Relaxed structures: Pt2Al3 with Sn on 1 of 12 Al sites

The cell and atoms relaxed within their starting symmetry. The learned potential PET-MAD chose the sites of any additives.

The crystal (Al11Pt8Sn), relaxed in r2SCAN:
{"group": "Cm", "cell": {"a": 10.443, "b": 8.488, "c": 9.02, "beta": 125.34}, "sites": [["Al", "2a", 0.0018, 0, 0.0025], ["Al", "2a", 0.0018, 0.5, 0.0007], ["Al", "2a", 0.0082, 0.5, 0.6639], ["Al", "2a", 0.4851, 0.5, 0.3198], ["Al", "2a", 0.4888, 0, 0.3309], ["Al", "4b", 0.2425, 0.2491, 0.4983], ["Al", "4b", 0.2463, 0.2581, 0.8412], ["Al", "4b", 0.2595, 0.2484, 0.1684], ["Pt", "2a", 0.2449, 0.5, 0.3265], ["Pt", "2a", 0.2456, 0.5, 0.6661], ["Pt", "2a", 0.2498, 0, 0.332], ["Pt", "2a", 0.2612, 0, 0.666], ["Pt", "4b", 0.0017, 0.2535, 0.838], ["Pt", "4b", 0.4997, 0.2503, 0.1674], ["Sn", "2a", 0.0134, 0, 0.6654]]}
